Relaxed structures from a DFT study of Zn on In's site at the I1 stacking fault on (0001) in InN (P63mc)

They can include metastable forms and reference structures, such as a clean host or a free molecule. Learned potentials proposed many of the starting structures, and made any amorphous part.

A guest at one site (In107N108Zn, charge -1), relaxed in r2SCAN:
216
Lattice="10.6427 -6.1446 0 0 12.2892 0 -1.7738 1.0241 25.7689" pbc="T T T"
N 5.321 -3.073 2.16
N 8.867 -3.072 2.156
N 3.547 -0.002 2.156
N 7.094 0 2.16
N 1.773 3.072 2.153
N 5.322 3.073 2.156
N 8.868 3.072 2.16
N -0.002 6.145 2.156
N 3.548 6.145 2.156
N 7.095 6.144 2.16
N 1.773 9.216 2.16
N -0.001 12.287 2.156
In 7.095 -4.096 2.86
In 1.773 -1.024 2.86
In 5.32 -1.024 2.86
In 8.869 -1.025 2.86
In -0.001 2.048 2.852
In 3.547 2.048 2.852
In 7.094 2.049 2.86
In 1.773 5.121 2.852
In 5.32 5.12 2.86
In 8.869 5.12 2.86
In -0.001 8.191 2.86
In 3.547 8.192 2.86
N 7.096 -4.095 5.027
N 1.773 -1.022 5.026
N 5.319 -1.023 5.027
N 8.87 -1.025 5.026
N -0.001 2.048 5.014
N 3.548 2.048 5.014
N 7.093 2.049 5.027
N 1.773 5.121 5.014
N 5.319 5.119 5.026
N 8.87 5.121 5.027
N -0.001 8.191 5.027
N 3.547 8.191 5.027
In 5.321 -3.073 5.729
In 8.874 -3.075 5.732
In 0 0.006 5.732
In 3.546 0.006 5.732
In 7.095 -0.001 5.727
In 1.773 3.072 5.717
In 5.314 3.07 5.732
In 8.868 3.072 5.729
In 0.004 6.14 5.732
In 3.542 6.14 5.732
In 7.094 6.144 5.727
In 1.773 9.217 5.727
N 5.321 -3.073 7.894
N 8.879 -3.075 7.894
N 0.002 0.01 7.894
N 3.544 0.011 7.894
N 7.093 0 7.891
N 1.773 3.072 7.863
N 5.31 3.069 7.894
N 8.868 3.072 7.894
N 0.007 6.136 7.894
N 3.539 6.136 7.894
N 7.096 6.145 7.891
N 1.773 9.215 7.891
In 7.102 -4.093 8.592
In 1.773 -1.023 8.59
In 5.314 -1.019 8.592
In 8.87 -1.025 8.59
In 0.024 2.062 8.632
In 3.523 2.062 8.632
In 7.087 2.051 8.592
In 1.773 5.092 8.632
In 5.319 5.119 8.59
In 8.875 5.125 8.592
In 0 8.184 8.592
In 3.546 8.184 8.592
N 7.108 -4.088 10.757
N 5.307 -1.017 10.757
N 8.864 -1.022 10.754
N 0.072 2.09 10.78
N 3.475 2.09 10.78
N 7.082 2.056 10.757
N 1.773 5.037 10.78
N 5.325 5.123 10.754
N 8.882 5.127 10.757
N -0.001 8.177 10.757
N 3.548 8.177 10.757
N 1.773 11.26 10.754
In 5.321 -3.073 11.441
In 8.918 -3.08 11.438
In 0.018 0.046 11.438
In 3.528 0.046 11.438
In 7.091 0.001 11.441
In 5.272 3.065 11.438
In 8.868 3.072 11.441
In 0.03 6.105 11.438
In 3.516 6.105 11.438
In 7.098 6.146 11.441
In 1.773 9.213 11.441
Zn 1.773 3.072 11.453
N 1.773 3.072 13.539
N 5.321 -3.073 13.62
N 8.869 -3.072 13.62
N 0.001 -0.001 13.62
N 3.546 -0.001 13.62
N 7.094 0 13.62
N 5.32 3.073 13.62
N 8.869 3.072 13.62
N -0.001 6.143 13.62
N 3.548 6.143 13.62
N 7.096 6.145 13.62
N 1.773 9.215 13.62
In 8.872 -5.119 14.306
In 7.1 -2.05 14.305
In 3.546 -2.044 14.305
In 5.317 1.026 14.306
In 8.872 1.02 14.305
In 1.773 1.059 14.275
In 0.031 4.077 14.275
In 3.516 4.078 14.274
In 7.09 4.094 14.305
In 1.773 7.164 14.306
In 5.317 7.164 14.305
In 0.001 10.245 14.305
N 7.095 -2.049 16.481
N 1.773 1.026 16.467
N 5.321 1.023 16.482
N 8.868 1.023 16.481
N 0.002 4.094 16.467
N 3.545 4.094 16.467
N 7.095 4.096 16.481
N 1.773 7.168 16.482
N 5.321 7.168 16.481
N 8.868 7.168 16.482
N 0 10.24 16.481
N 3.547 10.24 16.481
In 5.321 -3.073 17.164
In 8.874 -3.07 17.158
In 0.005 0.002 17.158
In 3.542 0.002 17.158
In 7.094 0 17.165
In 1.774 3.072 17.157
In 5.316 3.075 17.158
In 8.869 3.072 17.164
In 0 6.138 17.158
In 3.547 6.138 17.158
In 7.095 6.144 17.165
In 1.774 9.215 17.165
N 5.321 -3.073 19.34
N 8.869 -3.072 19.336
N 0.001 0 19.336
N 3.547 0 19.336
N 7.095 -0.001 19.34
N 1.774 3.072 19.336
N 5.321 3.072 19.336
N 8.869 3.072 19.34
N 0 6.143 19.336
N 3.547 6.143 19.336
N 7.095 6.144 19.34
N 1.774 9.216 19.34
In 8.87 -5.121 20.024
In 3.547 -2.048 20.026
In 7.096 -2.05 20.026
In 1.774 1.024 20.025
In 5.32 1.024 20.024
In 8.87 1.023 20.026
In 0 4.095 20.025
In 3.547 4.095 20.025
In 7.094 4.095 20.026
In 1.774 7.167 20.024
In 5.32 7.167 20.026
In 0 10.241 20.026
N 8.869 -5.121 22.199
N 3.547 -2.048 22.2
N 7.095 -2.049 22.2
N 1.774 1.023 22.199
N 5.32 1.024 22.198
N 8.869 1.024 22.2
N 0 4.096 22.199
N 3.548 4.096 22.199
N 7.094 4.096 22.2
N 1.774 7.168 22.199
N 5.321 7.168 22.199
N 0 10.24 22.199
In 5.321 -3.073 22.891
In 8.869 -3.073 22.891
In 0 -0.001 22.891
In 3.548 0 22.892
In 7.094 0 22.89
In 1.774 3.072 22.891
In 5.321 3.071 22.892
In 8.869 3.072 22.891
In 0 6.144 22.891
In 3.547 6.144 22.891
In 7.095 6.144 22.891
In 1.773 9.216 22.891
N 8.868 -3.073 25.062
N 3.548 -0.001 25.063
N 7.094 0 25.061
N 1.774 3.071 25.062
N 5.322 3.071 25.063
N 8.868 3.073 25.063
N 0 6.145 25.062
N 3.548 6.145 25.062
N 7.094 6.144 25.062
N 1.773 9.217 25.062
N 5.32 9.216 25.063
N 0 12.288 25.062
In 3.547 -2.049 25.76
In 7.094 -2.048 25.757
In 1.773 1.023 25.758
In 5.321 1.024 25.761
In 8.868 1.024 25.757
In -0.001 4.096 25.755
In 3.548 4.096 25.758
In 7.095 4.096 25.76
In 1.774 7.169 25.757
In 5.321 7.168 25.76
In 8.868 7.167 25.757
In 0 10.24 25.76

A guest at one site (In107N108Zn, charge -1), relaxed in r2SCAN:
216
Lattice="10.6427 -6.1446 0 0 12.2892 0 -1.7738 1.0241 25.7689" pbc="T T T"
N 5.321 -3.073 2.155
N 8.868 -3.072 2.155
N 0 0 2.154
N 3.548 0 2.154
N 7.095 0 2.155
N 1.774 3.072 2.154
N 5.322 3.072 2.155
N 8.869 3.072 2.155
N 0 6.144 2.155
N 3.548 6.144 2.155
N 7.095 6.145 2.155
N 1.774 9.216 2.155
In 1.774 -1.024 2.85
In 0 2.048 2.85
In 3.548 2.048 2.85
In 7.095 -4.096 2.852
In 5.321 -1.024 2.851
In 8.869 -1.024 2.852
In 7.096 2.048 2.852
In 1.774 5.12 2.85
In 5.322 5.12 2.852
In 8.869 5.12 2.85
In 0 8.192 2.852
In 3.548 8.192 2.852
N 7.095 -4.096 5.021
N 1.774 -1.024 5.018
N 5.321 -1.024 5.019
N 8.869 -1.024 5.021
N 0 2.048 5.017
N 3.548 2.048 5.017
N 7.096 2.048 5.021
N 1.774 5.12 5.018
N 5.322 5.121 5.021
N 8.869 5.121 5.018
N 0 8.192 5.021
N 3.548 8.192 5.021
In 5.321 -3.071 5.721
In 8.87 -3.073 5.72
In 0.001 0 5.718
In 3.547 0 5.718
In 7.094 0 5.721
In 1.774 3.072 5.718
In 5.321 3.072 5.72
In 8.87 3.074 5.721
In 0.001 6.144 5.721
In 3.547 6.143 5.721
In 7.097 6.144 5.721
In 1.774 9.218 5.72
N 5.32 -3.069 7.888
N 8.87 -3.073 7.886
N 0.002 0.001 7.882
N 3.546 0.001 7.882
N 7.092 0 7.888
N 1.774 3.07 7.881
N 5.321 3.072 7.886
N 8.871 3.076 7.888
N 0.002 6.141 7.887
N 3.546 6.141 7.887
N 7.099 6.145 7.887
N 1.774 9.218 7.886
In 7.094 -4.094 8.587
In 1.774 -1.021 8.593
In 5.314 -1.02 8.597
In 8.867 -1.024 8.587
In 0.003 2.047 8.593
In 3.545 2.047 8.593
In 7.097 2.05 8.587
In 1.774 5.112 8.597
In 5.324 5.121 8.587
In 8.877 5.125 8.597
In 0.001 8.191 8.587
In 3.547 8.191 8.587
N 7.091 -4.092 10.751
N 1.774 -1.024 10.751
N 5.307 -1.015 10.76
N 8.864 -1.022 10.751
N 0 2.049 10.751
N 3.548 2.049 10.751
N 7.101 2.052 10.751
N 1.774 5.104 10.76
N 5.328 5.123 10.751
N 8.884 5.129 10.76
N 0.001 8.187 10.751
N 3.547 8.187 10.751
In 5.315 -3.066 11.456
In 8.87 -3.073 11.452
In 0.021 0.012 11.502
In 3.527 0.012 11.502
In 7.087 0.003 11.456
In 1.774 3.048 11.502
In 5.321 3.072 11.452
In 8.876 3.078 11.456
In 0.002 6.136 11.456
In 3.546 6.136 11.456
In 7.104 6.148 11.456
In 1.774 9.218 11.452
N 8.863 -3.07 13.621
N 7.082 0.008 13.627
N 5.327 3.075 13.621
N 8.883 3.078 13.628
N -0.001 6.128 13.628
N 3.549 6.128 13.628
N 7.108 6.153 13.628
N 1.774 9.21 13.621
N 5.307 9.223 13.628
N 0.071 0.04 13.655
N 3.477 0.041 13.655
N 1.774 2.99 13.655
In 8.917 -5.126 14.311
In 3.527 -2.004 14.311
In 7.091 -2.047 14.314
Zn 1.774 1.024 14.322
In 5.273 1.019 14.311
In 8.869 1.023 14.315
In 0.028 4.056 14.311
In 3.52 4.056 14.311
In 7.099 4.098 14.314
In 1.774 7.164 14.314
In 5.321 7.168 14.315
In 0.02 10.284 14.311
N 1.774 1.023 16.402
N 8.869 -5.12 16.486
N 7.093 -2.048 16.486
N 5.321 1.024 16.486
N 8.868 1.023 16.487
N -0.001 4.095 16.485
N 3.548 4.095 16.486
N 7.096 4.096 16.486
N 1.773 7.167 16.486
N 5.321 7.168 16.487
N 0 10.24 16.486
N 3.546 10.24 16.485
In 0.031 0.018 17.131
In 3.515 0.018 17.131
In 1.773 3.035 17.13
In 5.316 -3.069 17.165
In 8.87 -3.074 17.165
In 7.089 0.002 17.165
In 5.32 3.071 17.165
In 8.873 3.075 17.165
In 0 6.138 17.165
In 3.546 6.138 17.165
In 7.1 6.146 17.165
In 1.773 9.218 17.165
N 5.321 -3.073 19.342
N 8.868 -3.072 19.342
N 0.002 0.001 19.325
N 3.545 0.001 19.325
N 7.095 0 19.342
N 1.774 3.069 19.324
N 5.322 3.072 19.342
N 8.869 3.072 19.342
N 0 6.144 19.342
N 3.548 6.144 19.342
N 7.095 6.144 19.342
N 1.774 9.215 19.342
In 8.875 -5.124 20.017
In 3.547 -2.042 20.018
In 7.095 -2.049 20.026
In 1.774 1.024 20.016
In 5.315 1.021 20.017
In 8.869 1.024 20.025
In 0.005 4.092 20.017
In 3.542 4.092 20.017
In 7.095 4.096 20.025
In 1.774 7.169 20.025
In 5.321 7.168 20.025
In 0 10.247 20.017
N 8.87 -5.121 22.196
N 3.547 -2.048 22.196
N 7.095 -2.048 22.201
N 1.774 1.024 22.196
N 5.32 1.023 22.196
N 8.869 1.024 22.201
N 0.001 4.096 22.196
N 3.547 4.096 22.196
N 7.095 4.096 22.201
N 1.774 7.168 22.201
N 5.321 7.168 22.201
N 0 10.241 22.196
In 5.32 -3.072 22.887
In 8.87 -3.073 22.884
In 0.001 0 22.885
In 3.547 0 22.885
In 7.094 0.001 22.887
In 1.774 3.071 22.885
In 5.32 3.071 22.885
In 8.87 3.073 22.887
In 0 6.143 22.886
In 3.548 6.143 22.886
In 7.096 6.145 22.887
In 1.774 9.218 22.885
N 5.321 -3.072 25.061
N 8.869 -3.073 25.059
N 0 0 25.06
N 3.548 0 25.06
N 7.095 0 25.061
N 1.774 3.072 25.06
N 5.321 3.072 25.059
N 8.869 3.072 25.061
N 0 6.144 25.061
N 3.548 6.144 25.061
N 7.095 6.144 25.061
N 1.774 9.217 25.06
In 3.547 -2.048 25.753
In 7.095 -2.048 25.752
In -1.773 1.024 25.752
In 1.774 1.024 25.752
In 5.321 1.024 25.753
In 8.869 1.024 25.752
In 0 4.096 25.752
In 3.548 4.096 25.753
In 7.095 4.096 25.752
In 1.774 7.169 25.752
In 5.321 7.168 25.753
In 0 10.241 25.753

A guest at one site (In107N108Zn, charge -1), relaxed in r2SCAN:
216
Lattice="10.6427 -6.1446 0 0 12.2892 0 -1.7738 1.0241 25.7689" pbc="T T T"
In 5.322 -3.071 -0.002
In 8.87 -3.073 -0.002
In 0 0 -0.002
In 7.095 0 -0.001
In 8.868 3.071 -0.002
In 0.001 6.144 -0.002
In 3.547 6.144 -0.002
In 7.094 6.144 -0.002
In 1.773 9.218 -0.002
N 5.322 -3.07 2.165
N 8.87 -3.074 2.165
N 0.001 0.001 2.164
N 3.547 -0.001 2.152
N 7.093 0.001 2.165
N 1.773 3.072 2.152
N 5.322 3.072 2.152
N 8.867 3.071 2.165
N 0.002 6.144 2.165
N 3.547 6.143 2.164
N 7.093 6.144 2.165
N 1.773 9.219 2.165
In 7.095 -4.097 2.867
In 1.779 -1.02 2.87
In 5.316 -1.02 2.87
In 8.868 -1.024 2.864
In 3.548 2.048 2.856
In 0.006 2.05 2.87
In 7.089 2.05 2.87
In 1.775 5.114 2.87
In 5.32 5.114 2.87
In 8.869 5.121 2.864
In 0 8.193 2.867
In 3.548 8.192 2.864
N 7.095 -4.097 5.032
N 1.782 -1.016 5.032
N 5.313 -1.016 5.032
N 8.871 -1.025 5.029
N 3.548 2.048 5.003
N 0.011 2.051 5.032
N 7.084 2.051 5.032
N 1.777 5.109 5.032
N 5.318 5.109 5.032
N 8.867 5.119 5.029
N 0 8.193 5.032
N 3.548 8.195 5.029
In 5.32 -3.064 5.73
In 8.877 -3.076 5.73
In 0.001 0 5.726
In 7.094 0 5.726
In 8.861 3.069 5.73
In 0.007 6.139 5.73
In 3.548 6.143 5.726
In 7.088 6.139 5.73
In 1.775 9.225 5.73
In 3.548 0.028 5.772
In 1.798 3.058 5.772
In 5.297 3.058 5.772
N 5.322 -3.057 7.896
N 8.882 -3.081 7.896
N 7.101 -0.004 7.89
N 3.547 0.082 7.92
N 1.845 3.031 7.92
N 5.25 3.031 7.92
N 8.856 3.063 7.896
N 0.014 6.137 7.896
N 7.081 6.137 7.896
N 3.548 6.151 7.89
N 1.773 9.232 7.896
N -0.006 12.285 7.89
In 7.095 -4.096 8.576
In 1.802 -0.984 8.572
In 5.293 -0.984 8.572
In 8.873 -1.026 8.577
Zn 3.548 2.048 8.589
In 0.049 2.052 8.572
In 7.047 2.053 8.572
In 1.795 5.076 8.572
In 5.301 5.076 8.572
In 8.865 5.118 8.577
In 0 8.192 8.576
In 3.548 8.197 8.577
N 7.095 -4.096 10.748
N 1.773 -1.023 10.747
N 5.322 -1.023 10.746
N 8.871 -1.025 10.749
N 0.001 2.047 10.747
N 3.548 2.048 10.665
N 7.095 2.047 10.746
N 1.775 5.12 10.746
N 5.32 5.121 10.746
N 8.868 5.12 10.749
N 0 8.193 10.748
N 3.548 8.194 10.749
In 5.321 -3.066 11.43
In 8.875 -3.076 11.43
In 0.001 0.001 11.43
In 3.548 0.036 11.396
In 7.094 0.001 11.43
In 1.805 3.054 11.396
In 5.29 3.054 11.395
In 8.863 3.069 11.43
In 0.006 6.141 11.43
In 3.548 6.143 11.43
In 7.09 6.141 11.43
In 1.774 9.223 11.43
N 5.322 -3.072 13.613
N 8.869 -3.073 13.614
N -0.001 -0.001 13.614
N 3.548 0.002 13.596
N 7.096 -0.001 13.614
N 1.776 3.071 13.596
N 5.319 3.071 13.596
N 8.869 3.072 13.613
N 0.001 6.144 13.614
N 3.548 6.145 13.614
N 7.095 6.145 13.613
N 1.774 9.217 13.614
In 3.548 -2.04 14.295
In 7.096 -2.048 14.303
In 1.778 1.026 14.294
In 5.318 1.026 14.294
In 8.869 1.023 14.303
In 0.007 4.092 14.295
In 3.548 4.092 14.294
In 7.088 4.092 14.295
In 1.774 7.169 14.303
In 5.321 7.169 14.303
In 8.869 7.168 14.303
In -0.001 10.241 14.303
N 8.869 -5.121 16.479
N 3.547 -2.047 16.473
N 7.095 -2.049 16.478
N 1.774 1.024 16.473
N 5.321 1.024 16.473
N 8.869 1.024 16.478
N 0.001 4.096 16.474
N 3.548 4.096 16.473
N 7.094 4.096 16.473
N 1.774 7.169 16.479
N 5.321 7.169 16.478
N 0 10.241 16.479
In 5.32 -3.072 17.164
In 8.87 -3.072 17.164
In 0.001 0.001 17.163
In 3.548 0.001 17.162
In 7.094 0.001 17.163
In 1.775 3.072 17.162
In 5.321 3.072 17.162
In 8.867 3.073 17.164
In 0 6.143 17.164
In 3.548 6.143 17.163
In 7.095 6.143 17.164
In 1.775 9.218 17.164
N 5.321 -3.072 19.338
N 8.869 -3.072 19.338
N 0 0 19.337
N 3.548 0 19.336
N 7.095 0 19.337
N 1.774 3.072 19.337
N 5.322 3.072 19.336
N 8.869 3.072 19.338
N 0 6.145 19.338
N 3.548 6.144 19.337
N 7.095 6.144 19.337
N 1.774 9.217 19.337
In 8.869 -5.121 20.029
In 3.547 -2.048 20.03
In 7.095 -2.048 20.029
In 1.774 1.024 20.028
In 5.321 1.024 20.029
In 8.868 1.024 20.029
In 0 4.096 20.029
In 3.548 4.096 20.029
In 7.095 4.096 20.03
In 1.774 7.169 20.029
In 5.321 7.169 20.029
In 0 10.241 20.029
N 8.868 -5.121 22.2
N 3.547 -2.049 22.201
N 7.094 -2.048 22.201
N 1.774 1.023 22.2
N 5.322 1.024 22.2
N 8.868 1.024 22.201
N -0.001 4.097 22.2
N 3.548 4.097 22.2
N 7.096 4.097 22.201
N 1.774 7.169 22.2
N 5.322 7.169 22.201
N 0 10.24 22.201
In 5.321 -3.072 22.898
In 8.868 -3.073 22.895
In -0.001 0 22.895
In 3.548 0 22.896
In 7.095 0 22.898
In 1.774 3.072 22.893
In 5.322 3.072 22.896
In 8.869 3.072 22.898
In 0 6.145 22.895
In 3.547 6.145 22.895
In 7.095 6.145 22.898
In 1.774 9.217 22.898
N 5.321 -3.072 25.067
N 8.868 -3.073 25.063
N 3.549 -0.001 25.063
N 7.095 0 25.067
N 1.774 3.072 25.061
N 5.323 3.071 25.063
N 8.869 3.072 25.067
N 0 6.146 25.063
N 3.547 6.146 25.063
N 7.095 6.144 25.067
N 1.774 9.217 25.067
N -0.001 12.289 25.063
In 1.774 1.023 25.759
In -0.001 4.097 25.759
In 3.548 4.097 25.759

A guest at one site (In107N108Zn, charge -1), relaxed in r2SCAN:
216
Lattice="10.6427 -6.1446 0 0 12.2892 0 -1.7738 1.0241 25.7689" pbc="T T T"
N 5.322 -3.072 2.154
N 8.869 -3.073 2.154
N 0 -0.001 2.153
N 3.548 -0.001 2.153
N 7.095 0 2.152
N 1.774 3.072 2.153
N 5.322 3.072 2.153
N 8.869 3.072 2.153
N 0.001 6.144 2.154
N 3.548 6.144 2.153
N 7.095 6.144 2.153
N 1.774 9.217 2.153
In 7.095 -4.097 2.845
In 1.774 -1.024 2.845
In 5.322 -1.024 2.846
In 8.869 -1.024 2.844
In 0.001 2.048 2.845
In 3.548 2.048 2.845
In 7.095 2.048 2.846
In 1.774 5.12 2.845
In 5.322 5.12 2.845
In 8.869 5.12 2.845
In 0 8.193 2.845
In 3.548 8.192 2.845
N 7.095 -4.097 5.017
N 1.774 -1.025 5.016
N 5.322 -1.025 5.017
N 8.869 -1.024 5.016
N 0 2.048 5.016
N 3.549 2.048 5.016
N 7.096 2.048 5.017
N 1.774 5.121 5.016
N 5.322 5.12 5.016
N 8.869 5.12 5.016
N 0 8.193 5.017
N 3.548 8.193 5.016
In 5.322 -3.073 5.714
In 8.869 -3.072 5.712
In 0 -0.001 5.712
In 3.548 -0.001 5.712
In 7.095 0 5.715
In 1.774 3.072 5.711
In 5.322 3.072 5.712
In 8.869 3.072 5.714
In 0 6.145 5.712
In 3.548 6.145 5.712
In 7.096 6.144 5.714
In 1.774 9.216 5.714
N 5.322 -3.073 7.883
N 8.868 -3.072 7.88
N 0 -0.001 7.88
N 3.548 -0.001 7.88
N 7.095 0 7.883
N 1.774 3.072 7.879
N 5.323 3.073 7.88
N 8.869 3.072 7.883
N -0.001 6.145 7.88
N 3.549 6.145 7.88
N 7.096 6.145 7.883
N 1.774 9.215 7.883
In 7.096 -4.096 8.584
In 1.774 -1.024 8.582
In 5.321 -1.024 8.584
In 8.869 -1.024 8.582
In 0 2.047 8.578
In 3.549 2.047 8.578
In 7.095 2.049 8.584
In 1.774 5.121 8.578
In 5.322 5.12 8.582
In 8.871 5.12 8.584
In 0 8.191 8.584
In 3.548 8.191 8.584
N 1.774 -1.025 10.747
N 8.869 -1.024 10.747
N -0.001 2.047 10.741
N 3.549 2.047 10.741
N 1.774 5.122 10.741
N 5.322 5.121 10.747
N 7.098 -4.094 10.751
N 5.319 -1.023 10.751
N 7.093 2.05 10.751
N 8.872 5.121 10.751
N 0 8.19 10.751
N 3.549 8.19 10.751
In 1.774 3.072 11.445
In 5.322 -3.073 11.455
In 8.875 -3.071 11.458
In 0.005 0.004 11.458
In 3.544 0.004 11.458
In 7.095 0 11.453
In 5.316 3.074 11.458
In 8.869 3.072 11.455
In 0.002 6.139 11.458
In 3.547 6.139 11.458
In 7.096 6.145 11.453
In 1.774 9.216 11.453
N 5.322 -3.073 13.627
N 8.88 -3.07 13.626
N 0.008 0.008 13.626
N 3.54 0.008 13.626
N 7.098 -0.002 13.623
N 1.774 3.072 13.597
N 5.31 3.074 13.626
N 8.869 3.072 13.627
N 0.004 6.134 13.626
N 3.544 6.134 13.626
N 7.093 6.143 13.623
N 1.774 9.219 13.623
In 8.87 -5.12 14.327
In 7.104 -2.052 14.33
In 3.547 -2.039 14.33
In 5.321 1.024 14.327
In 8.877 1.019 14.33
In 7.087 4.092 14.33
In 1.774 7.168 14.327
In 5.314 7.163 14.33
In 0.001 10.25 14.33
In 1.774 1.052 14.371
In 0.025 4.082 14.371
In 3.523 4.082 14.371
N 7.108 -2.057 16.496
N 3.549 -2.033 16.496
N 5.327 1.02 16.49
N 8.883 1.017 16.496
N 1.774 1.106 16.52
N 0.071 4.055 16.52
N 3.476 4.055 16.52
N 7.082 4.087 16.496
N 1.774 7.175 16.49
N 5.307 7.161 16.496
N 8.863 7.165 16.49
N -0.001 10.256 16.496
In 5.322 -3.073 17.176
In 8.918 -3.068 17.172
In 0.029 0.04 17.172
In 3.519 0.04 17.172
In 7.099 -0.002 17.176
Zn 1.774 3.072 17.189
In 5.273 3.077 17.172
In 8.869 3.072 17.176
In 0.021 6.1 17.172
In 3.527 6.1 17.172
In 7.091 6.142 17.176
In 1.774 9.221 17.176
N 5.322 -3.073 19.349
N 8.87 -3.073 19.347
N 0 0 19.347
N 3.548 0.001 19.347
N 7.097 -0.001 19.348
N 1.774 3.072 19.267
N 5.321 3.071 19.347
N 8.869 3.072 19.349
N 0.001 6.144 19.347
N 3.547 6.144 19.347
N 7.094 6.144 19.348
N 1.774 9.218 19.348
In 8.871 -5.12 20.027
In 7.101 -2.051 20.027
In 3.547 -2.042 20.027
In 5.32 1.025 20.027
In 8.874 1.02 20.027
In 1.774 1.06 19.994
In 0.031 4.078 19.994
In 3.517 4.078 19.994
In 7.09 4.093 20.027
In 1.774 7.167 20.027
In 5.317 7.165 20.027
In 0.001 10.247 20.027
N 3.548 -2.049 22.204
N 7.095 -2.049 22.204
N 1.774 1.026 22.188
N 5.322 1.023 22.204
N 8.869 1.024 22.204
N 0.002 4.095 22.188
N 3.546 4.095 22.188
N 7.095 4.096 22.204
N 1.774 7.169 22.204
N 5.322 7.168 22.204
N 8.868 7.168 22.204
N 0 10.24 22.204
In 5.322 -3.073 22.887
In 8.875 -3.07 22.88
In 0.005 0.003 22.88
In 3.543 0.003 22.879
In 7.095 0 22.887
In 1.774 3.072 22.878
In 5.316 3.075 22.879
In 8.869 3.072 22.887
In 0.001 6.138 22.88
In 3.547 6.138 22.88
In 7.096 6.144 22.887
In 1.774 9.216 22.887
N 5.322 -3.073 25.063
N 8.87 -3.072 25.058
N 0.001 0 25.058
N 3.547 0 25.058
N 7.096 0 25.063
N 1.774 3.072 25.058
N 5.321 3.072 25.058
N 8.869 3.072 25.063
N 0 6.143 25.058
N 3.548 6.143 25.058
N 7.095 6.144 25.063
N 1.774 9.217 25.063
In 3.548 -2.047 25.748
In 7.097 -2.049 25.748
In -1.772 1.024 25.747
In 1.774 1.025 25.747
In 5.32 1.024 25.746
In 0.001 4.095 25.747
In 3.547 4.095 25.747
In 7.094 4.095 25.748
In -1.772 7.168 25.748
In 1.774 7.167 25.747
In 5.32 7.168 25.748
In 0 10.242 25.748
